Relaxed structures: AgMg(110) on VN(001) (rock salt structure)

The metal film is strained to fit the substrate, and the learned potential PET-MAD placed it. DFT then relaxed the substrate's upper half and the film's two nearest planes, with the rest of the film rigid.

The interface (24 Ag, 24 Mg, 44 N and 44 V atoms), relaxed in r2SCAN+rVV10:
136
Lattice="2.894 5.788 0 -11.576 8.682 0 0 0 26.8073" pbc="T T F"
N -2.883 2.893 5.5
N 0.011 2.893 5.5
N -5.777 5.787 5.5
N -2.883 5.787 5.5
N 0.011 5.787 5.5
N -11.565 8.681 5.5
N -8.671 8.681 5.5
N -5.777 8.681 5.5
N -2.883 8.681 5.5
N -8.671 11.575 5.5
N -5.777 11.575 5.5
V -1.433 1.445 5.735
V -4.327 4.339 5.735
V -1.433 4.339 5.735
V 1.461 4.339 5.735
V -7.221 7.233 5.735
V -4.327 7.233 5.735
V -1.433 7.233 5.735
V -10.115 10.127 5.735
V -7.221 10.127 5.735
V -4.327 10.127 5.735
V -7.221 13.021 5.735
V 0 0 7.63
N -1.447 1.447 7.63
V -2.894 2.894 7.63
V 0 2.894 7.63
N -4.341 4.341 7.63
N -1.447 4.341 7.63
N 1.447 4.341 7.63
V -5.788 5.788 7.63
V -2.894 5.788 7.63
V 0 5.788 7.63
N -7.235 7.235 7.63
N -4.341 7.235 7.63
N -1.447 7.235 7.63
V -8.682 8.682 7.63
V -5.788 8.682 7.63
V -2.894 8.682 7.63
N -10.129 10.129 7.63
N -7.235 10.129 7.63
N -4.341 10.129 7.63
V -8.682 11.576 7.63
V -5.788 11.576 7.63
N -7.235 13.023 7.63
N -2.877 2.868 9.686
N 0.011 2.912 9.706
V -4.321 4.324 9.745
N -5.807 5.785 9.714
N -2.861 5.76 9.697
N -0.027 5.819 9.701
N -5.776 8.633 9.7
N -8.701 8.71 9.717
N -2.924 8.717 9.703
V -7.186 10.122 9.75
N -8.687 11.578 9.703
N -5.769 11.585 9.714
N -8.648 14.43 9.703
V -1.378 1.419 9.755
V -1.429 4.323 9.84
V 1.426 4.372 9.812
V -4.275 7.204 9.805
V -1.502 7.272 9.834
V -7.277 7.26 9.878
V -10.182 10.138 9.85
V -4.405 10.119 9.855
V -7.183 13.002 9.873
V -2.92 2.904 11.616
V 0.07 5.717 11.649
V -5.56 5.762 11.649
V -6.009 8.646 11.642
V -8.476 11.619 11.632
V 0.022 3.053 11.675
V -2.952 5.846 11.658
V 2.683 5.82 11.663
V -2.904 8.526 11.668
V -8.642 8.599 11.687
V -5.828 11.658 11.694
N -1.461 1.509 11.784
N -4.332 4.281 11.793
N -7.243 10.134 11.788
N -4.379 10.078 11.823
N -10.111 10.177 11.823
N 1.5 4.296 11.891
N -1.493 4.371 11.904
N -1.4 7.193 11.901
N -4.384 7.279 11.882
N -7.199 7.113 11.97
N -7.266 13.135 11.968
Mg -4.716 9.329 14.016
Mg -9.759 10.858 13.995
Mg -1.919 4.297 14.066
Mg -6.757 6.489 14.104
Mg -0.971 7.24 14.06
Mg -7.71 13.716 14.112
Ag -0.886 1.672 14.272
Ag -4.914 4.064 14.287
Ag 0.855 4.864 14.376
Ag -3.737 6.652 14.38
Ag -7.894 8.865 14.507
Ag -6.557 11.347 14.506
Ag -2.873 2.85 16.361
Ag -5.714 7.75 16.386
Ag -8.723 12.411 16.373
Mg -0.012 3.295 16.524
Ag -1.414 5.76 16.492
Mg -2.846 8.21 16.531
Ag -10.102 9.583 16.503
Ag -4.301 10.619 16.499
Mg -8.664 7.201 16.616
Mg -4.305 5.289 16.661
Mg 1.484 6.207 16.654
Mg -7.197 10.09 16.779
Ag -0.69 1.89 18.904
Ag -5.031 3.819 18.904
Mg -2.137 4.302 18.904
Ag 0.757 4.784 18.904
Mg -6.478 6.231 18.904
Ag -3.584 6.713 18.904
Mg -0.69 7.196 18.904
Mg -10.819 8.16 18.904
Ag -7.925 8.643 18.904
Mg -5.031 9.125 18.904
Mg -9.372 11.054 18.904
Ag -6.478 11.537 18.904
Ag -2.861 2.855 21.228
Mg 0.033 3.337 21.228
Mg -4.308 5.266 21.228
Ag -1.414 5.749 21.228
Mg 1.48 6.231 21.228
Mg -8.649 7.196 21.228
Ag -5.755 7.678 21.228
Mg -2.861 8.16 21.228
Ag -10.096 9.607 21.228
Mg -7.202 10.09 21.228
Ag -4.308 10.572 21.228
Ag -8.649 12.501 21.228

The substrate's slab alone (44 N and 44 V atoms), relaxed in r2SCAN+rVV10:
88
Lattice="2.894 5.788 0 -11.576 8.682 0 0 0 26.8073" pbc="T T F"
N -2.883 2.893 5.5
N 0.011 2.893 5.5
N -5.777 5.787 5.5
N -2.883 5.787 5.5
N 0.011 5.787 5.5
N -11.565 8.681 5.5
N -8.671 8.681 5.5
N -5.777 8.681 5.5
N -2.883 8.681 5.5
N -8.671 11.575 5.5
N -5.777 11.575 5.5
V -1.433 1.445 5.735
V -4.327 4.339 5.735
V -1.433 4.339 5.735
V 1.461 4.339 5.735
V -7.221 7.233 5.735
V -4.327 7.233 5.735
V -1.433 7.233 5.735
V -10.115 10.127 5.735
V -7.221 10.127 5.735
V -4.327 10.127 5.735
V -7.221 13.021 5.735
V 0 0 7.63
N -1.447 1.447 7.63
V -2.894 2.894 7.63
V 0 2.894 7.63
N -4.341 4.341 7.63
N -1.447 4.341 7.63
N 1.447 4.341 7.63
V -5.788 5.788 7.63
V -2.894 5.788 7.63
V 0 5.788 7.63
N -7.235 7.235 7.63
N -4.341 7.235 7.63
N -1.447 7.235 7.63
V -8.682 8.682 7.63
V -5.788 8.682 7.63
V -2.894 8.682 7.63
N -10.129 10.129 7.63
N -7.235 10.129 7.63
N -4.341 10.129 7.63
V -8.682 11.576 7.63
V -5.788 11.576 7.63
N -7.235 13.023 7.63
N -2.875 2.86 9.716
N 0.013 2.93 9.691
N -2.855 5.741 9.696
N -5.778 5.81 9.723
N -0.009 5.826 9.715
N -5.762 8.638 9.704
N -8.706 8.719 9.706
N -2.907 8.746 9.69
N -8.69 11.564 9.719
N -5.757 11.584 9.695
N -8.645 14.396 9.701
V -1.346 1.416 9.791
V -4.309 4.346 9.823
V -1.418 4.311 9.83
V 1.431 4.382 9.842
V -4.237 7.216 9.813
V -7.267 7.291 9.842
V -1.535 7.272 9.804
V -10.23 10.135 9.783
V -7.184 10.124 9.801
V -4.387 10.135 9.794
V -7.183 12.957 9.849
V -2.921 2.965 11.629
V -0.008 2.95 11.633
V -2.963 5.748 11.629
V 0.062 5.74 11.63
V 2.797 5.736 11.631
V -5.701 5.808 11.634
V -8.611 8.618 11.628
V -2.866 8.622 11.622
V -5.886 8.668 11.628
V -8.635 11.621 11.632
V -5.821 11.628 11.637
N -10.133 10.119 11.748
N -1.447 1.472 11.85
N -1.424 7.204 11.835
N -4.353 10.129 11.772
N -4.374 4.32 11.933
N -1.458 4.365 11.906
N -7.212 7.172 11.938
N -4.333 7.273 11.898
N -7.249 10.145 11.894
N -7.234 13.075 11.93
N 1.45 4.291 11.961

The strained film alone (24 Ag and 24 Mg atoms), relaxed in r2SCAN+rVV10:
48
Lattice="2.894 5.788 0 -11.576 8.682 0 0 0 26.8073" pbc="T T F"
Mg -2.117 4.286 14.183
Mg -6.514 6.266 14.176
Mg -0.74 7.225 14.181
Mg -10.805 8.146 14.174
Mg -4.982 9.105 14.174
Mg -9.456 11.092 14.173
Ag -7.886 8.734 14.342
Ag -6.544 11.469 14.345
Ag -0.752 1.818 14.351
Ag -5.002 3.906 14.354
Ag 0.779 4.88 14.353
Ag -3.637 6.632 14.355
Ag -8.653 12.505 16.545
Ag -2.866 2.857 16.576
Mg 0.025 3.342 16.565
Mg -4.313 5.268 16.631
Ag -1.42 5.752 16.558
Mg 1.477 6.234 16.629
Mg -8.653 7.201 16.559
Ag -5.758 7.679 16.551
Mg -2.864 8.162 16.565
Ag -10.102 9.613 16.554
Mg -7.206 10.093 16.625
Ag -4.311 10.574 16.553
Ag -0.69 1.89 18.904
Ag -5.031 3.819 18.904
Mg -2.137 4.302 18.904
Ag 0.757 4.784 18.904
Mg -6.478 6.231 18.904
Ag -3.584 6.713 18.904
Mg -0.69 7.196 18.904
Mg -10.819 8.16 18.904
Ag -7.925 8.643 18.904
Mg -5.031 9.125 18.904
Mg -9.372 11.054 18.904
Ag -6.478 11.537 18.904
Ag -2.861 2.855 21.228
Mg 0.033 3.337 21.228
Mg -4.308 5.266 21.228
Ag -1.414 5.749 21.228
Mg 1.48 6.231 21.228
Mg -8.649 7.196 21.228
Ag -5.755 7.678 21.228
Mg -2.861 8.16 21.228
Ag -10.096 9.607 21.228
Mg -7.202 10.09 21.228
Ag -4.308 10.572 21.228
Ag -8.649 12.501 21.228

The substrate's slab alone (44 N and 44 V atoms), relaxed in r2SCAN+rVV10:
88
Lattice="2.894 5.788 0 -11.576 8.682 0 0 0 26.8073" pbc="T T F"
N -2.883 2.893 5.5
N 0.011 2.893 5.5
N -5.777 5.787 5.5
N -2.883 5.787 5.5
N 0.011 5.787 5.5
N -11.565 8.681 5.5
N -8.671 8.681 5.5
N -5.777 8.681 5.5
N -2.883 8.681 5.5
N -8.671 11.575 5.5
N -5.777 11.575 5.5
V -1.433 1.445 5.735
V -4.327 4.339 5.735
V -1.433 4.339 5.735
V 1.461 4.339 5.735
V -7.221 7.233 5.735
V -4.327 7.233 5.735
V -1.433 7.233 5.735
V -10.115 10.127 5.735
V -7.221 10.127 5.735
V -4.327 10.127 5.735
V -7.221 13.021 5.735
V 0 0 7.63
N -1.447 1.447 7.63
V -2.894 2.894 7.63
V 0 2.894 7.63
N -4.341 4.341 7.63
N -1.447 4.341 7.63
N 1.447 4.341 7.63
V -5.788 5.788 7.63
V -2.894 5.788 7.63
V 0 5.788 7.63
N -7.235 7.235 7.63
N -4.341 7.235 7.63
N -1.447 7.235 7.63
V -8.682 8.682 7.63
V -5.788 8.682 7.63
V -2.894 8.682 7.63
N -10.129 10.129 7.63
N -7.235 10.129 7.63
N -4.341 10.129 7.63
V -8.682 11.576 7.63
V -5.788 11.576 7.63
N -7.235 13.023 7.63
N -2.903 2.894 9.713
N -0.009 2.894 9.713
N -5.796 5.788 9.713
N -2.903 5.788 9.713
N -0.009 5.787 9.713
N 2.886 5.788 9.713
N -8.69 8.682 9.713
N -5.795 8.682 9.713
N -2.902 8.682 9.713
N -8.691 11.576 9.713
N -5.796 11.577 9.713
V -1.458 1.444 9.802
V -4.352 4.342 9.803
V -1.459 4.341 9.803
V 1.436 4.342 9.803
V -7.244 7.235 9.803
V -4.35 7.234 9.803
V -1.458 7.233 9.802
V -10.14 10.127 9.802
V -7.246 10.129 9.802
V -4.352 10.129 9.802
V -7.245 13.024 9.803
V -2.872 2.895 11.636
V 0.025 2.895 11.636
V -5.768 5.789 11.636
V -2.881 5.788 11.636
V 0.01 5.789 11.636
V -11.57 8.682 11.636
V -8.675 8.681 11.636
V -5.778 8.681 11.636
V -2.878 8.682 11.636
V -8.655 11.578 11.636
V -5.765 11.577 11.636
N -1.438 1.448 11.887
N -4.331 4.341 11.887
N -1.437 4.341 11.887
N 1.457 4.341 11.888
N -7.226 7.235 11.888
N -4.332 7.235 11.888
N -1.438 7.235 11.887
N -10.119 10.129 11.886
N -7.225 10.129 11.886
N -4.331 10.129 11.886
N -7.226 13.023 11.888

The strained film alone (24 Ag and 24 Mg atoms), relaxed in r2SCAN+rVV10:
48
Lattice="2.894 5.788 0 -11.576 8.682 0 0 0 26.8073" pbc="T T F"
Mg -1.635 4.064 13.959
Mg -5.976 5.993 13.959
Mg -0.188 6.958 13.959
Mg -10.317 7.923 13.959
Mg -4.529 8.887 13.959
Mg -8.87 10.817 13.959
Ag -0.186 1.651 14.177
Ag -4.527 3.581 14.177
Ag 1.261 4.545 14.177
Ag -3.08 6.475 14.177
Ag -7.421 8.404 14.177
Ag -5.974 11.298 14.177
Ag -2.35 2.61 16.328
Ag -0.903 5.504 16.328
Ag -5.244 7.434 16.328
Ag -9.585 9.363 16.328
Ag -3.797 10.328 16.328
Ag -8.138 12.257 16.328
Mg 0.544 3.093 16.438
Mg -3.797 5.022 16.438
Mg 1.991 5.987 16.438
Mg -8.138 6.952 16.438
Mg -2.35 7.917 16.438
Mg -6.691 9.846 16.438
Ag -0.178 1.645 18.739
Ag -4.519 3.574 18.739
Mg -1.625 4.057 18.739
Ag 1.269 4.539 18.739
Mg -5.966 5.986 18.739
Ag -3.072 6.468 18.739
Mg -0.178 6.951 18.739
Mg -10.307 7.915 18.739
Ag -7.413 8.398 18.739
Mg -4.519 8.88 18.739
Mg -8.86 10.809 18.739
Ag -5.965 11.292 18.739
Ag -2.348 2.61 21.064
Mg 0.546 3.092 21.064
Mg -3.795 5.021 21.064
Ag -0.901 5.504 21.064
Mg 1.993 5.986 21.064
Mg -8.136 6.951 21.064
Ag -5.242 7.433 21.064
Mg -2.348 7.915 21.064
Ag -9.583 9.362 21.064
Mg -6.689 9.845 21.064
Ag -3.795 10.327 21.064
Ag -8.136 12.256 21.064
